Relaxed point defects in AgPt2Se4 (P2/m)

Each is one defect in a periodic cell, named by the atoms that it adds and removes. Nearby atoms may have rearranged, and its site needn't be the most stable one. Unless it was free, the lattice is the bulk crystal's, which may come from another functional.

Se in place of one Pt atom (Ag8Pt15Se33, charge +1, atomic moments summing to 0.8 μB), loosely relaxed in r2SCAN:
56
Lattice="-3.2033 7.5014 6.4101 3.2033 7.5014 -6.4101 -13.135 0 0.2299" pbc="T T T"
Se 0.865 7.509 -5.001
Se -5.688 7.533 -4.89
Ag -3.185 7.471 -3.67
Ag -9.766 7.46 -3.557
Pt -1.693 3.75 -3.146
Pt -1.701 11.251 -3.145
Se -8.26 11.249 -3.03
Ag -0.189 7.539 -2.619
Ag -6.732 7.53 -2.511
Se -1.267 2.097 -1.405
Se -1.253 5.425 -1.414
Se -1.275 9.593 -1.405
Se -1.259 12.925 -1.41
Se -7.815 2.101 -1.301
Se -7.813 5.424 -1.309
Se -4.249 7.481 -1.295
Se -10.984 3.756 -1.154
Se -4.415 3.761 -1.229
Se -10.82 7.503 -1.193
Se -7.788 9.521 -1.189
Se -4.438 11.257 -1.235
Se -7.791 13.009 -1.193
Se -11.01 11.257 -1.085
Pt -0.003 3.743 -0.008
Pt -3.311 9.425 0.048
Pt -0.03 11.246 0.009
Pt -9.865 1.914 0.136
Pt -3.301 1.917 0.054
Pt -6.561 3.756 0.104
Pt -3.278 5.583 0.072
Pt -6.586 11.257 0.129
Pt -3.289 13.077 0.062
Pt -9.858 5.588 0.159
Pt -9.865 9.413 0.18
Pt -9.858 13.088 0.204
Se -8.715 3.745 1.427
Se -2.156 3.743 1.352
Se -2.343 7.527 1.416
Se -2.17 11.242 1.35
Se -11.929 1.987 1.536
Se -5.33 2.078 1.527
Se -5.316 5.408 1.522
Se -11.93 5.478 1.535
Se -8.903 7.498 1.532
Se -5.336 9.575 1.535
Se -8.744 11.245 1.498
Se -5.322 12.905 1.524
Se -11.908 9.579 1.649
Se -11.907 12.901 1.641
Ag -6.402 7.459 2.743
Ag -12.995 7.473 2.84
Pt -11.465 11.252 3.376
Ag -3.397 7.532 3.799
Ag -9.967 7.538 3.891
Se -7.462 7.486 5.121
Se -14.03 7.469 5.226

Ag in place of one Pt atom (Ag17Pt31Se64, charge +1), relaxed in r2SCAN:
112
Lattice="-0.1609 7.5014 -12.7052 -0.1609 -7.5014 -12.7052 -13.135 7.5014 0.2299" pbc="T T T"
Pt -6.892 3.751 -25.287
Ag -13.264 7.508 -22.531
Pt -5.209 3.752 -22.15
Ag -3.717 0.001 -21.647
Ag -10.282 7.509 -21.531
Se -1.214 0 -20.399
Se -4.776 2.083 -20.42
Se -4.777 5.415 -20.419
Se -11.343 5.41 -20.301
Se -7.945 3.756 -20.235
Pt -6.812 1.918 -18.954
Pt -0.242 1.909 -19.038
Pt -3.529 3.752 -19.007
Pt -10.092 3.75 -18.889
Pt -6.808 5.584 -18.944
Pt -13.375 5.582 -18.829
Se -5.668 3.745 -17.669
Se -2.278 -2.085 -17.599
Se -5.839 0.001 -17.599
Se -2.277 2.087 -17.587
Se -2.279 5.422 -17.587
Se -5.839 7.5 -17.597
Se -8.839 2.091 -17.476
Se -12.244 3.745 -17.547
Se -8.839 5.413 -17.476
Se -12.41 7.485 -17.467
Se -12.243 11.247 -17.507
Ag -3.335 -0.01 -16.359
Ag -9.896 7.496 -16.253
Pt -1.854 -3.749 -15.864
Pt -1.847 3.753 -15.854
Pt -8.413 3.75 -15.738
Ag -0.361 0.006 -15.342
Ag -6.922 -0.006 -15.235
Ag -6.922 7.513 -15.234
Se -1.427 -5.417 -14.131
Se -1.428 -2.086 -14.132
Se -1.415 2.089 -14.118
Se -1.416 5.412 -14.117
Se -7.978 -2.09 -13.995
Se -4.417 0.003 -13.994
Se -7.977 2.081 -14.006
Se -7.978 5.416 -14.006
Se -4.417 7.501 -13.994
Se -7.977 9.588 -13.995
Se -4.59 -3.743 -13.936
Se -10.981 -0.012 -13.894
Se -11.146 3.758 -13.855
Se -4.588 3.758 -13.924
Se -10.98 7.518 -13.896
Se -11.146 11.259 -13.817
Pt -3.455 -5.582 -12.655
Pt -0.181 -3.748 -12.742
Pt -0.163 3.752 -12.705
Pt -3.45 -1.917 -12.644
Pt -10.016 1.912 -12.56
Pt -3.446 1.92 -12.65
Pt -6.726 3.75 -12.585
Pt -10.013 5.594 -12.553
Pt -3.443 5.584 -12.64
Pt -10.015 9.422 -12.535
Pt -10.011 13.085 -12.527
Se -2.314 -3.755 -11.372
Se -2.309 3.746 -11.357
Se -2.476 -0.002 -11.301
Se -8.896 3.747 -11.259
Se -2.475 7.506 -11.303
Se -5.48 -2.082 -11.176
Se -9.042 0.001 -11.192
Se -5.477 2.088 -11.175
Se -5.477 5.419 -11.173
Se -9.041 7.503 -11.193
Se -5.479 9.59 -11.175
Se -8.88 11.248 -11.237
Se -12.073 2.039 -11.142
Se -12.074 5.472 -11.141
Se -12.046 9.593 -11.062
Se -12.045 12.917 -11.06
Ag -6.534 -0.003 -9.95
Ag -6.534 7.502 -9.95
Ag -13.112 7.498 -9.832
Pt -5.044 3.751 -9.444
Ag -11.616 3.753 -9.328
Pt -11.613 11.252 -9.329
Ag -3.557 0.005 -8.94
Ag -10.117 7.496 -8.825
Se -1.052 0.001 -7.695
Se -4.613 2.083 -7.713
Se -1.213 3.756 -7.652
Se -4.613 5.414 -7.713
Se -1.197 -3.745 -7.627
Se -7.615 0.004 -7.588
Se -7.616 7.498 -7.588
Se -11.183 9.587 -7.598
Se -11.156 2.032 -7.517
Se -7.78 3.756 -7.516
Se -11.157 5.466 -7.515
Pt -0.082 1.919 -6.362
Pt -3.363 3.751 -6.306
Pt -6.643 1.917 -6.244
Pt -6.64 5.583 -6.234
Pt -9.914 3.75 -6.147
Pt -13.213 5.592 -6.096
Se -5.504 3.744 -4.953
Se -2.116 2.091 -4.894
Se -8.667 2.087 -4.757
Se -8.667 5.418 -4.757
Se -12.247 7.516 -4.764
Ag -3.173 0.007 -3.652
Ag -9.735 7.5 -3.545
Pt -8.242 3.751 -3.024
Ag -0.2 0.002 -2.639
